Relaxed structures from a DFT study of these cases:
- a 2-atom Al cluster on hydroxylated α-Al2O3(0001), with 15.3 bridging OH per nm²
- a single Al adatom on hydroxylated α-Al2O3(0001), with 15.3 bridging OH per nm²
- a 3-atom Al cluster on hydroxylated α-Al2O3(0001), with 15.3 bridging OH per nm²
- a 4-atom Al cluster on hydroxylated α-Al2O3(0001), with 15.3 bridging OH per nm²
- a 5-atom Al cluster on hydroxylated α-Al2O3(0001), with 15.3 bridging OH per nm²
- a 6-atom Al cluster on hydroxylated α-Al2O3(0001), with 15.3 bridging OH per nm²

They can include metastable forms and reference structures, such as a clean host or a free molecule. Learned potentials proposed many of the starting structures, and made any amorphous part.

A slab (Al50H21O84, net moment 1 μB), relaxed in r2SCAN+rVV10 with the first 35 atoms held:
155
Lattice="12.5758 0 0 -6.2879 10.891 0 0 0 26" pbc="T T F"
Al 0.001 0 2
Al 8.085 1.556 2
Al 3.594 3.112 2
Al -0.897 4.668 2
Al 7.187 6.224 2
Al 2.696 7.78 2
Al -1.796 9.336 2
O 11.002 0.59 2.137
O 1.299 1.069 2.137
O 3.871 1.453 2.137
O 6.511 2.146 2.137
O 9.383 2.625 2.137
O -0.621 3.009 2.137
O 2.019 3.702 2.137
O 4.892 4.181 2.137
O 7.464 4.565 2.137
O -2.472 5.258 2.137
O 0.401 5.737 2.137
O 2.972 6.121 2.137
O 5.612 6.814 2.137
O -4.091 7.293 2.137
O -1.519 7.677 2.137
O 1.121 8.369 2.137
O 3.994 8.848 2.137
O 6.565 9.233 2.137
O -3.37 9.925 2.137
O -0.498 10.404 2.137
O 2.074 10.788 2.137
Al 5.39 1.038 3.002
Al 0.899 2.594 3.002
Al 8.984 4.149 3.002
Al 4.492 5.705 3.002
Al 0.001 7.261 3.002
Al -4.49 8.817 3.002
Al 3.594 10.373 3.002
Al 2.694 0.52 3.278
Al 10.779 2.075 3.279
Al 6.289 3.631 3.281
Al 1.798 5.187 3.279
Al -2.694 6.741 3.28
Al 5.39 8.298 3.28
Al 0.901 9.854 3.278
O 4.274 0.065 4.281
O 6.786 0.558 4.279
O 9.596 0.932 4.277
O -0.217 1.622 4.275
O 2.299 2.115 4.278
O 5.104 2.486 4.281
O 7.868 3.177 4.28
O 10.38 3.672 4.277
O 0.614 4.044 4.277
O 3.379 4.733 4.279
O 5.891 5.226 4.279
O 8.699 5.602 4.279
O -1.114 6.29 4.279
O 1.399 6.783 4.277
O 4.21 7.155 4.278
O 6.972 7.845 4.282
O -3.093 8.343 4.281
O -0.281 8.713 4.277
O 2.48 9.4 4.279
O 4.992 9.893 4.276
O -4.772 10.267 4.282
Al 12.572 0 5.147
Al -1.79 9.335 5.137
Al 8.087 1.554 5.154
Al 3.593 3.114 5.154
Al -0.899 4.667 5.152
Al 7.188 6.223 5.155
Al 2.699 7.777 5.153
Al 5.391 1.04 5.607
Al 0.892 2.601 5.606
Al 8.98 4.148 5.612
Al 4.491 5.704 5.613
Al 0.005 7.256 5.609
Al -4.494 8.819 5.615
Al 3.589 10.371 5.612
O 1.101 0.964 6.447
O -1.527 7.894 6.449
O 8.356 0.12 6.463
O 11.183 0.475 6.463
O 3.872 1.661 6.476
O 6.693 2.033 6.468
O 9.196 2.517 6.464
O -0.626 3.233 6.459
O 2.208 3.59 6.458
O 4.707 4.069 6.467
O 7.464 4.791 6.466
O -2.29 5.144 6.466
O 0.215 5.628 6.462
O 2.972 6.342 6.462
O 5.799 6.701 6.469
O 8.303 7.193 6.471
O 1.307 8.257 6.462
O 3.811 8.741 6.464
O 6.566 9.457 6.466
O -3.182 9.822 6.494
O -0.689 10.298 6.47
Al 2.659 0.535 7.365
Al 10.779 2.072 7.39
Al 6.294 3.629 7.394
Al 1.8 5.182 7.392
Al -2.696 6.733 7.39
Al 5.391 8.295 7.396
Al 0.913 9.847 7.4
Al 12.549 0.016 7.718
Al 8.065 1.573 7.727
Al 3.576 3.131 7.73
Al -0.919 4.684 7.723
Al 7.164 6.244 7.728
Al 2.676 7.796 7.724
Al -1.791 9.316 7.685
O 6.92 0.447 8.595
H 4.92 0.606 8.574
O 9.604 1.096 8.564
O -0.423 1.541 8.614
O 2.439 1.993 8.565
H 0.325 2.163 8.634
O 5.116 2.647 8.573
O 7.664 3.095 8.626
O -2.049 3.556 8.603
O 0.622 4.209 8.565
O 3.169 4.649 8.627
O 6.041 5.107 8.609
O 8.708 5.783 8.575
O -1.319 6.212 8.616
O 1.544 6.665 8.598
H -0.56 6.819 8.647
O 4.216 7.32 8.569
O 6.762 7.764 8.63
O -2.914 8.243 8.639
O -0.264 8.872 8.55
O 2.279 9.321 8.62
O 5.145 9.778 8.61
O -4.758 10.462 8.58
H 8.421 3.704 8.656
H 3.917 5.269 8.661
H 7.51 8.383 8.677
H 3.03 9.937 8.653
O -2.134 10.881 8.678
H -1.68 3.281 9.446
H 6.418 4.833 9.448
H -2.478 7.92 9.436
H 7.218 0.172 9.466
H 9.774 1.319 9.479
H 2.603 1.774 9.499
H 5.258 2.91 9.483
H 0.792 4.441 9.477
H 8.867 6.041 9.482
H 1.895 6.407 9.453
H 4.378 7.57 9.478
H -0.178 9.087 9.488
H 5.523 9.511 9.452
H -4.679 10.808 9.485
Al -2.364 10.648 10.628

A slab (Al50H21O84, net moment 1 μB), relaxed in r2SCAN+rVV10 with the first 35 atoms held:
155
Lattice="12.5758 0 0 -6.2879 10.891 0 0 0 26" pbc="T T F"
Al 0.001 0 2
Al 8.085 1.556 2
Al 3.594 3.112 2
Al -0.897 4.668 2
Al 7.187 6.224 2
Al 2.696 7.78 2
Al -1.796 9.336 2
O 11.002 0.59 2.137
O 1.299 1.069 2.137
O 3.871 1.453 2.137
O 6.511 2.146 2.137
O 9.383 2.625 2.137
O -0.621 3.009 2.137
O 2.019 3.702 2.137
O 4.892 4.181 2.137
O 7.464 4.565 2.137
O -2.472 5.258 2.137
O 0.401 5.737 2.137
O 2.972 6.121 2.137
O 5.612 6.814 2.137
O -4.091 7.293 2.137
O -1.519 7.677 2.137
O 1.121 8.369 2.137
O 3.994 8.848 2.137
O 6.565 9.233 2.137
O -3.37 9.925 2.137
O -0.498 10.404 2.137
O 2.074 10.788 2.137
Al 5.39 1.038 3.002
Al 0.899 2.594 3.002
Al 8.984 4.149 3.002
Al 4.492 5.705 3.002
Al 0.001 7.261 3.002
Al -4.49 8.817 3.002
Al 3.594 10.373 3.002
Al 2.695 0.519 3.28
Al 10.78 2.075 3.282
Al 6.289 3.631 3.281
Al 1.797 5.185 3.281
Al -2.695 6.742 3.282
Al 5.393 8.298 3.28
Al 0.897 9.855 3.279
O 4.274 0.066 4.274
O 6.791 0.558 4.277
O 9.595 0.93 4.282
O -0.217 1.621 4.281
O 2.296 2.116 4.276
O 5.105 2.489 4.277
O 7.87 3.177 4.279
O 10.383 3.67 4.279
O 0.614 4.046 4.279
O 3.377 4.733 4.279
O 5.891 5.226 4.276
O 8.701 5.599 4.277
O -1.112 6.289 4.282
O 1.399 6.787 4.282
O 4.209 7.157 4.277
O 6.971 7.844 4.279
O -3.092 8.338 4.274
O -0.28 8.711 4.283
O 2.477 9.4 4.281
O 4.99 9.894 4.279
O -4.777 10.267 4.276
Al 2.701 7.779 5.135
Al -1.801 9.335 5.147
Al 8.084 1.558 5.154
Al 3.592 3.11 5.151
Al -0.897 4.666 5.153
Al 7.191 6.221 5.153
Al -6.285 10.889 5.154
Al 5.383 1.046 5.606
Al 0.895 2.592 5.612
Al 8.982 4.148 5.615
Al 4.497 5.699 5.609
Al -0.003 7.264 5.615
Al -4.496 8.815 5.613
Al 3.595 10.375 5.608
O -0.696 10.299 6.445
O 8.363 0.104 6.477
O 11.185 0.478 6.468
O 1.111 0.961 6.464
O 3.865 1.677 6.459
O 6.7 2.032 6.459
O 9.199 2.513 6.467
O -0.62 3.236 6.466
O 2.201 3.589 6.466
O 4.706 4.072 6.463
O 7.463 4.785 6.462
O -2.285 5.145 6.468
O 0.219 5.638 6.472
O 2.965 6.337 6.45
O 5.799 6.7 6.461
O 8.302 7.184 6.462
O -1.52 7.9 6.464
O 1.311 8.266 6.494
O 3.803 8.742 6.47
O 6.559 9.455 6.462
O -3.189 9.811 6.461
Al 2.694 0.516 7.388
Al 10.786 2.074 7.393
Al 6.292 3.625 7.393
Al 1.795 5.176 7.388
Al -2.693 6.74 7.394
Al 5.405 8.291 7.398
Al 0.86 9.871 7.36
Al 12.556 0.018 7.728
Al 8.068 1.574 7.732
Al 3.572 3.129 7.723
Al -0.92 4.69 7.727
Al 7.167 6.24 7.725
Al 2.703 7.758 7.683
Al -1.823 9.351 7.719
O 4.229 7.315 8.55
O 6.929 0.435 8.563
H 4.814 0.608 8.635
O 9.608 1.092 8.574
O -0.421 1.54 8.625
O 2.44 2.001 8.601
O 5.113 2.651 8.564
O 7.659 3.092 8.627
O -2.046 3.553 8.606
O 0.623 4.229 8.575
O 3.172 4.657 8.617
O 6.032 5.111 8.595
H 3.933 5.263 8.644
O 8.707 5.763 8.565
O -1.324 6.209 8.629
O 1.581 6.689 8.644
O 6.771 7.765 8.618
O -2.941 8.224 8.608
O -0.265 8.902 8.571
O 5.121 9.782 8.593
H 3.137 9.932 8.581
O -4.768 10.43 8.561
O -2.221 10.877 8.612
H 0.336 2.149 8.657
H 8.406 3.713 8.662
H -0.579 6.83 8.676
H 7.522 8.381 8.652
O 2.364 9.324 8.683
H 2.797 1.729 9.449
H -1.675 3.283 9.45
H 2.026 6.354 9.432
H 7.077 0.21 9.497
H 9.757 1.348 9.485
H 5.286 2.877 9.478
H 0.781 4.489 9.482
H 6.365 4.863 9.46
H 8.877 6.002 9.476
H 4.313 7.534 9.488
H -2.571 7.962 9.455
H -0.169 9.22 9.487
H 5.407 9.51 9.47
H -4.591 10.634 9.478
Al 2.127 9.074 10.613

A slab (Al50H21O84, net moment 1 μB), relaxed in PBEsol with the first 35 atoms held:
155
Lattice="12.5758 0 0 -6.2879 10.891 0 0 0 26" pbc="T T F"
Al 0.001 0 2
Al 8.085 1.556 2
Al 3.594 3.112 2
Al -0.897 4.668 2
Al 7.187 6.224 2
Al 2.696 7.78 2
Al -1.796 9.336 2
O 11.002 0.59 2.137
O 1.299 1.069 2.137
O 3.871 1.453 2.137
O 6.511 2.146 2.137
O 9.383 2.625 2.137
O -0.621 3.009 2.137
O 2.019 3.702 2.137
O 4.892 4.181 2.137
O 7.464 4.565 2.137
O -2.472 5.258 2.137
O 0.401 5.737 2.137
O 2.972 6.121 2.137
O 5.612 6.814 2.137
O -4.091 7.293 2.137
O -1.519 7.677 2.137
O 1.121 8.369 2.137
O 3.994 8.848 2.137
O 6.565 9.233 2.137
O -3.37 9.925 2.137
O -0.498 10.404 2.137
O 2.074 10.788 2.137
Al 5.39 1.038 3.002
Al 0.899 2.594 3.002
Al 8.984 4.149 3.002
Al 4.492 5.705 3.002
Al 0.001 7.261 3.002
Al -4.49 8.817 3.002
Al 3.594 10.373 3.002
Al 2.695 0.519 3.292
Al 10.78 2.075 3.294
Al 6.29 3.631 3.293
Al 1.797 5.185 3.293
Al -2.694 6.742 3.294
Al 5.393 8.299 3.292
Al 0.897 9.855 3.291
O 4.273 0.068 4.286
O 6.789 0.556 4.288
O 9.598 0.93 4.292
O -0.218 1.623 4.291
O 2.295 2.114 4.287
O 5.108 2.489 4.287
O 7.869 3.179 4.29
O 10.381 3.668 4.29
O 0.617 4.047 4.289
O 3.376 4.735 4.289
O 5.89 5.225 4.287
O 8.704 5.599 4.288
O -1.113 6.291 4.292
O 1.397 6.784 4.29
O 4.212 7.156 4.286
O 6.969 7.846 4.29
O -3.093 8.335 4.286
O -0.278 8.711 4.292
O 2.476 9.403 4.291
O 4.989 9.892 4.289
O -4.774 10.267 4.287
Al 2.7 7.779 5.146
Al 8.084 1.557 5.169
Al 3.593 3.11 5.165
Al -0.897 4.667 5.168
Al 7.191 6.221 5.167
Al -1.8 9.335 5.162
Al -6.286 10.889 5.168
Al 5.384 1.044 5.62
Al 0.895 2.592 5.625
Al 8.982 4.148 5.628
Al 4.496 5.699 5.622
Al -0.004 7.264 5.628
Al -4.497 8.815 5.626
Al 3.594 10.375 5.622
O 8.362 0.107 6.496
O 11.185 0.479 6.488
O 1.111 0.961 6.483
O 3.865 1.678 6.478
O 6.7 2.032 6.481
O 9.199 2.513 6.488
O -0.619 3.238 6.485
O 2.201 3.589 6.487
O 4.706 4.071 6.482
O 7.462 4.787 6.481
O -2.285 5.145 6.489
O 0.219 5.639 6.492
O 2.962 6.337 6.466
O 5.798 6.7 6.483
O 8.301 7.184 6.482
O -1.52 7.901 6.484
O 1.311 8.264 6.511
O 3.807 8.739 6.485
O 6.559 9.457 6.482
O -3.189 9.81 6.483
O -0.695 10.297 6.467
Al 2.694 0.516 7.409
Al 10.786 2.075 7.415
Al 6.292 3.626 7.413
Al 1.795 5.176 7.41
Al -2.695 6.74 7.415
Al 5.405 8.291 7.424
Al 0.865 9.869 7.388
Al 2.705 7.759 7.704
Al -1.824 9.353 7.749
Al 12.554 0.019 7.756
Al 8.066 1.574 7.762
Al 3.57 3.13 7.751
Al -0.922 4.692 7.757
Al 7.165 6.243 7.753
O 6.918 0.433 8.601
O 9.612 1.078 8.602
O 2.434 1.997 8.638
O 5.114 2.638 8.595
O -2.047 3.549 8.647
O 0.628 4.22 8.607
O 3.178 4.668 8.648
O 6.027 5.106 8.634
O 8.709 5.748 8.597
O 4.232 7.301 8.581
O -2.947 8.219 8.646
O -0.263 8.887 8.608
O 5.108 9.781 8.628
H 3.153 9.95 8.626
O -4.766 10.415 8.592
O -2.217 10.887 8.646
H 4.833 0.624 8.653
O -0.414 1.549 8.66
H 0.36 2.162 8.678
O 7.664 3.102 8.662
H 8.423 3.733 8.682
H 3.953 5.282 8.663
O -1.32 6.22 8.663
O 1.583 6.693 8.692
H -0.567 6.854 8.695
O 6.776 7.776 8.652
H 7.538 8.403 8.671
O 2.364 9.331 8.697
H 2.087 6.327 9.446
H 7.098 0.174 9.534
H 9.758 1.368 9.514
H 2.854 1.687 9.458
H 5.286 2.907 9.507
H -1.613 3.237 9.459
H 0.785 4.524 9.512
H 6.428 4.816 9.469
H 8.877 6.031 9.507
H 4.282 7.55 9.528
H -2.52 7.92 9.467
H -0.163 9.236 9.528
H 5.439 9.476 9.49
H -4.591 10.667 9.509
Al 2.049 8.945 10.607

A slab (Al50H21O84, net moment 1 μB), relaxed in rev-vdW-DF2 with the first 35 atoms held:
155
Lattice="12.5758 0 0 -6.2879 10.891 0 0 0 26" pbc="T T F"
Al 0.001 0 2
Al 8.085 1.556 2
Al 3.594 3.112 2
Al -0.897 4.668 2
Al 7.187 6.224 2
Al 2.696 7.78 2
Al -1.796 9.336 2
O 11.002 0.59 2.137
O 1.299 1.069 2.137
O 3.871 1.453 2.137
O 6.511 2.146 2.137
O 9.383 2.625 2.137
O -0.621 3.009 2.137
O 2.019 3.702 2.137
O 4.892 4.181 2.137
O 7.464 4.565 2.137
O -2.472 5.258 2.137
O 0.401 5.737 2.137
O 2.972 6.121 2.137
O 5.612 6.814 2.137
O -4.091 7.293 2.137
O -1.519 7.677 2.137
O 1.121 8.369 2.137
O 3.994 8.848 2.137
O 6.565 9.233 2.137
O -3.37 9.925 2.137
O -0.498 10.404 2.137
O 2.074 10.788 2.137
Al 5.39 1.038 3.002
Al 0.899 2.594 3.002
Al 8.984 4.149 3.002
Al 4.492 5.705 3.002
Al 0.001 7.261 3.002
Al -4.49 8.817 3.002
Al 3.594 10.373 3.002
Al 2.695 0.519 3.3
Al 10.78 2.075 3.302
Al 6.29 3.631 3.3
Al 1.797 5.186 3.301
Al -2.694 6.742 3.302
Al 5.393 8.299 3.3
Al 0.897 9.855 3.299
O 4.272 0.067 4.295
O 6.791 0.556 4.298
O 9.597 0.932 4.302
O -0.219 1.622 4.301
O 2.296 2.113 4.296
O 5.107 2.49 4.296
O 7.868 3.178 4.299
O 10.383 3.668 4.299
O 0.616 4.048 4.299
O 3.376 4.734 4.299
O 5.892 5.224 4.296
O 8.703 5.601 4.298
O -1.114 6.29 4.302
O 1.399 6.784 4.301
O 4.212 7.158 4.297
O 6.969 7.845 4.3
O -3.092 8.335 4.296
O -0.279 8.713 4.302
O 2.475 9.401 4.301
O 4.99 9.891 4.299
O -4.775 10.268 4.297
Al 8.084 1.558 5.182
Al 3.593 3.11 5.18
Al -0.897 4.667 5.182
Al 7.191 6.221 5.181
Al 2.701 7.778 5.163
Al -1.8 9.335 5.175
Al -6.286 10.889 5.182
Al 5.384 1.044 5.636
Al 0.895 2.592 5.641
Al 8.982 4.148 5.644
Al 4.497 5.7 5.638
Al -0.003 7.264 5.644
Al -4.496 8.815 5.642
Al 3.594 10.375 5.638
O 8.362 0.104 6.517
O 11.184 0.479 6.509
O 1.113 0.961 6.504
O 3.865 1.676 6.499
O 6.699 2.034 6.5
O 9.201 2.514 6.508
O -0.62 3.235 6.506
O 2.201 3.59 6.506
O 4.708 4.072 6.503
O 7.462 4.785 6.503
O -2.286 5.147 6.509
O 0.22 5.638 6.511
O 2.963 6.337 6.489
O 5.798 6.702 6.501
O 8.303 7.185 6.504
O -1.52 7.899 6.505
O 1.309 8.267 6.533
O 3.806 8.742 6.509
O 6.559 9.454 6.503
O -3.19 9.812 6.502
O -0.693 10.298 6.487
Al 2.695 0.516 7.437
Al 10.787 2.074 7.442
Al 6.293 3.626 7.44
Al 1.796 5.177 7.436
Al -2.693 6.74 7.444
Al 5.405 8.291 7.447
Al 0.865 9.869 7.415
Al 2.7 7.762 7.737
Al 12.555 0.019 7.782
Al 8.067 1.576 7.786
Al 3.572 3.13 7.777
Al -0.921 4.691 7.782
Al 7.166 6.242 7.779
Al -1.824 9.352 7.773
O 6.917 0.44 8.627
O 9.611 1.08 8.633
O 5.115 2.638 8.624
O 0.627 4.215 8.634
O 8.709 5.75 8.627
O 4.231 7.302 8.609
O -0.266 8.89 8.639
O -4.766 10.417 8.623
H 4.83 0.62 8.696
O -0.415 1.546 8.691
O 2.43 2.002 8.664
H 0.353 2.16 8.72
O 7.665 3.099 8.692
O 10.522 3.554 8.672
H 8.422 3.728 8.724
O 3.178 4.663 8.679
O 6.023 5.111 8.659
H 3.949 5.276 8.705
O -1.317 6.216 8.694
O 1.571 6.689 8.707
H -0.563 6.845 8.739
O 6.776 7.772 8.683
O -2.952 8.225 8.672
H 7.536 8.395 8.714
O 2.361 9.328 8.742
O 5.111 9.784 8.657
H 3.142 9.947 8.655
O -2.216 10.883 8.677
H 9.756 1.355 9.55
H 2.808 1.72 9.513
H 5.287 2.879 9.545
H -1.663 3.273 9.514
H 0.786 4.485 9.549
H 6.38 4.849 9.522
H 8.875 6.006 9.545
H 2.03 6.345 9.496
H -2.566 7.953 9.52
H 5.421 9.502 9.534
H -4.593 10.646 9.547
H 7.086 0.212 9.567
H 4.316 7.526 9.556
H -0.181 9.232 9.558
Al 2.09 9.031 10.707

A slab (Al51H21O84), relaxed in r2SCAN+rVV10 with the first 35 atoms held:
156
Lattice="12.5758 0 0 -6.2879 10.891 0 0 0 26" pbc="T T F"
Al 0.001 0 2
Al 8.085 1.556 2
Al 3.594 3.112 2
Al -0.897 4.668 2
Al 7.187 6.224 2
Al 2.696 7.78 2
Al -1.796 9.336 2
O 11.002 0.59 2.137
O 1.299 1.069 2.137
O 3.871 1.453 2.137
O 6.511 2.146 2.137
O 9.383 2.625 2.137
O -0.621 3.009 2.137
O 2.019 3.702 2.137
O 4.892 4.181 2.137
O 7.464 4.565 2.137
O -2.472 5.258 2.137
O 0.401 5.737 2.137
O 2.972 6.121 2.137
O 5.612 6.814 2.137
O -4.091 7.293 2.137
O -1.519 7.677 2.137
O 1.121 8.369 2.137
O 3.994 8.848 2.137
O 6.565 9.233 2.137
O -3.37 9.925 2.137
O -0.498 10.404 2.137
O 2.074 10.788 2.137
Al 5.39 1.038 3.002
Al 0.899 2.594 3.002
Al 8.984 4.149 3.002
Al 4.492 5.705 3.002
Al 0.001 7.261 3.002
Al -4.49 8.817 3.002
Al 3.594 10.373 3.002
Al 2.698 0.52 3.282
Al 10.779 2.077 3.28
Al 6.288 3.63 3.279
Al 1.796 5.187 3.282
Al -2.692 6.742 3.281
Al 5.39 8.298 3.28
Al 0.898 9.854 3.282
O 4.274 0.065 4.279
O 6.788 0.559 4.273
O 9.603 0.932 4.284
O -0.219 1.622 4.283
O 2.295 2.115 4.278
O 5.104 2.489 4.276
O 7.868 3.177 4.274
O 10.386 3.671 4.278
O 0.612 4.043 4.282
O 3.377 4.733 4.281
O 5.891 5.226 4.272
O 8.701 5.6 4.276
O -1.112 6.289 4.281
O 1.4 6.781 4.279
O 4.208 7.16 4.281
O 6.969 7.847 4.285
O -3.092 8.338 4.277
O -0.282 8.712 4.278
O 2.483 9.399 4.281
O 4.995 9.9 4.285
O -4.778 10.266 4.284
Al 0.005 0.006 5.144
Al 7.191 6.216 5.146
Al 8.078 1.556 5.151
Al 3.595 3.108 5.156
Al -0.898 4.67 5.16
Al 2.692 7.777 5.152
Al -1.793 9.334 5.154
Al 5.385 1.039 5.613
Al 0.902 2.601 5.611
Al 8.982 4.152 5.609
Al 4.485 5.694 5.605
Al -0.001 7.26 5.617
Al -4.485 8.814 5.612
Al 3.589 10.384 5.612
O 9.188 2.517 6.443
O 8.354 0.117 6.454
O 11.2 0.476 6.507
O 1.11 0.963 6.467
O 3.866 1.679 6.462
O 6.693 2.031 6.462
O -0.62 3.22 6.48
O 2.206 3.597 6.464
O 4.709 4.073 6.463
O 7.463 4.787 6.46
O -2.282 5.145 6.464
O 0.219 5.629 6.473
O 2.982 6.356 6.467
O 5.8 6.686 6.451
O 8.299 7.183 6.462
O -1.52 7.9 6.464
O 1.313 8.259 6.466
O 3.823 8.762 6.474
O 6.548 9.451 6.479
O -3.187 9.814 6.462
O -0.685 10.298 6.46
Al 5.392 8.253 7.323
Al 2.717 0.519 7.407
Al 10.745 2.091 7.372
Al 6.291 3.623 7.394
Al 1.809 5.195 7.4
Al -2.688 6.739 7.395
Al 0.887 9.854 7.389
Al 0.016 0.007 7.706
Al 8.066 1.572 7.727
Al 3.578 3.135 7.731
Al -0.914 4.69 7.745
Al 7.172 6.228 7.719
Al 2.683 7.812 7.732
Al -1.819 9.356 7.727
O 9.631 1.099 8.525
H 0.45 2.181 8.529
O -4.742 10.441 8.55
O 6.94 0.447 8.606
O 2.424 2.014 8.574
O 5.117 2.657 8.561
O 7.662 3.099 8.611
O 10.513 3.549 8.565
H 8.414 3.714 8.638
O 0.634 4.22 8.573
O 3.179 4.66 8.623
O 6.03 5.121 8.598
O 8.705 5.771 8.568
O -1.327 6.211 8.631
O 1.564 6.682 8.611
O 4.247 7.383 8.559
O 6.782 7.793 8.583
O -2.963 8.229 8.588
H 7.585 8.347 8.583
O -0.28 8.876 8.567
O 2.272 9.342 8.611
H 2.95 10.036 8.591
O -2.208 10.88 8.615
H 4.829 0.605 8.657
O -0.318 1.578 8.668
H 3.941 5.261 8.66
H -0.582 6.833 8.671
O 5.267 9.837 8.847
H 5.929 9.251 9.272
H 7.29 0.208 9.469
H 9.828 1.19 9.497
H 2.606 1.783 9.49
H 5.291 2.837 9.485
H 10.597 3.309 9.499
H 0.805 4.41 9.497
H 6.365 4.858 9.459
H 8.879 5.981 9.486
H 1.907 6.417 9.468
H 4.424 7.593 9.482
H -2.655 7.992 9.466
H -0.113 9.123 9.477
H -4.655 10.632 9.495
Al -0.417 1.473 10.674
Al 4.564 10.191 10.844

A slab (Al51H21O84, net moment 2 μB), relaxed in r2SCAN+rVV10 with the first 35 atoms held:
156
Lattice="12.5758 0 0 -6.2879 10.891 0 0 0 26" pbc="T T F"
Al 0.001 0 2
Al 8.085 1.556 2
Al 3.594 3.112 2
Al -0.897 4.668 2
Al 7.187 6.224 2
Al 2.696 7.78 2
Al -1.796 9.336 2
O 11.002 0.59 2.137
O 1.299 1.069 2.137
O 3.871 1.453 2.137
O 6.511 2.146 2.137
O 9.383 2.625 2.137
O -0.621 3.009 2.137
O 2.019 3.702 2.137
O 4.892 4.181 2.137
O 7.464 4.565 2.137
O -2.472 5.258 2.137
O 0.401 5.737 2.137
O 2.972 6.121 2.137
O 5.612 6.814 2.137
O -4.091 7.293 2.137
O -1.519 7.677 2.137
O 1.121 8.369 2.137
O 3.994 8.848 2.137
O 6.565 9.233 2.137
O -3.37 9.925 2.137
O -0.498 10.404 2.137
O 2.074 10.788 2.137
Al 5.39 1.038 3.002
Al 0.899 2.594 3.002
Al 8.984 4.149 3.002
Al 4.492 5.705 3.002
Al 0.001 7.261 3.002
Al -4.49 8.817 3.002
Al 3.594 10.373 3.002
Al 2.694 0.52 3.278
Al 10.779 2.075 3.277
Al 6.289 3.632 3.279
Al 1.798 5.187 3.278
Al -2.694 6.741 3.279
Al 5.39 8.298 3.279
Al 0.901 9.854 3.277
O 4.275 0.063 4.283
O 6.787 0.558 4.279
O 9.595 0.932 4.276
O -0.217 1.621 4.275
O 2.3 2.115 4.277
O 5.102 2.485 4.281
O 7.868 3.176 4.278
O 10.382 3.672 4.275
O 0.613 4.045 4.276
O 3.378 4.732 4.278
O 5.891 5.226 4.278
O 8.698 5.602 4.278
O -1.114 6.289 4.278
O 1.4 6.783 4.276
O 4.208 7.155 4.277
O 6.973 7.845 4.28
O -3.092 8.345 4.282
O -0.281 8.714 4.278
O 2.48 9.398 4.279
O 4.993 9.894 4.274
O -4.772 10.268 4.283
Al 12.572 0 5.149
Al -1.789 9.333 5.143
Al 8.087 1.555 5.154
Al 3.592 3.114 5.154
Al -0.899 4.667 5.153
Al 7.187 6.223 5.156
Al 2.699 7.777 5.156
Al 5.391 1.04 5.608
Al 0.892 2.602 5.604
Al 8.98 4.149 5.61
Al 4.492 5.704 5.612
Al 0.005 7.257 5.608
Al -4.493 8.819 5.614
Al 3.589 10.37 5.61
O 1.099 0.967 6.449
O 8.36 0.119 6.463
O 11.182 0.474 6.464
O 3.869 1.656 6.481
O 6.696 2.033 6.464
O 9.197 2.518 6.463
O -0.623 3.233 6.462
O 2.207 3.588 6.461
O 4.707 4.068 6.466
O 7.466 4.79 6.465
O -2.29 5.144 6.465
O 0.216 5.63 6.465
O 2.974 6.341 6.465
O 5.798 6.699 6.468
O 8.304 7.192 6.468
O -1.523 7.896 6.454
O 1.308 8.254 6.466
O 3.811 8.742 6.466
O 6.565 9.457 6.463
O -3.179 9.827 6.498
O -0.69 10.301 6.483
Al 2.652 0.535 7.364
Al 10.778 2.072 7.392
Al 6.296 3.629 7.398
Al 1.8 5.182 7.394
Al -2.696 6.729 7.391
Al 5.392 8.294 7.397
Al 0.918 9.85 7.4
Al 12.543 0.016 7.72
Al 8.068 1.577 7.725
Al 3.582 3.135 7.729
Al -0.919 4.683 7.723
Al 7.166 6.24 7.729
Al 2.68 7.795 7.727
Al -1.794 9.32 7.698
O 6.924 0.448 8.588
H 4.916 0.627 8.553
O 9.605 1.095 8.564
O -0.425 1.541 8.617
O 2.439 1.996 8.568
H 0.317 2.168 8.633
O 5.121 2.642 8.556
O 7.665 3.095 8.624
O -2.052 3.556 8.6
O 0.621 4.208 8.569
O 3.169 4.648 8.628
O 6.034 5.11 8.603
O 8.708 5.781 8.577
O -1.318 6.209 8.617
O 1.546 6.666 8.606
H -0.556 6.813 8.64
O 4.219 7.321 8.571
O 6.765 7.767 8.62
O -2.92 8.233 8.618
H 7.513 8.386 8.646
O -0.261 8.869 8.554
O 2.276 9.317 8.626
O 5.145 9.777 8.613
O -4.757 10.457 8.557
H 8.418 3.709 8.665
H 3.921 5.263 8.667
H 3.026 9.934 8.667
O -2.116 10.887 8.713
H -2.503 7.932 9.437
H 7.211 0.209 9.474
H 9.772 1.319 9.48
H 2.58 1.852 9.511
H 5.283 2.799 9.489
H -1.697 3.29 9.452
H 0.777 4.466 9.479
H 6.382 4.841 9.457
H 8.856 6.043 9.488
H 1.915 6.399 9.451
H 4.39 7.564 9.481
H -0.078 9.005 9.486
H 5.516 9.515 9.461
H -4.661 10.705 9.49
Al -2.199 10.852 10.66
Al -3.934 9.068 11.557
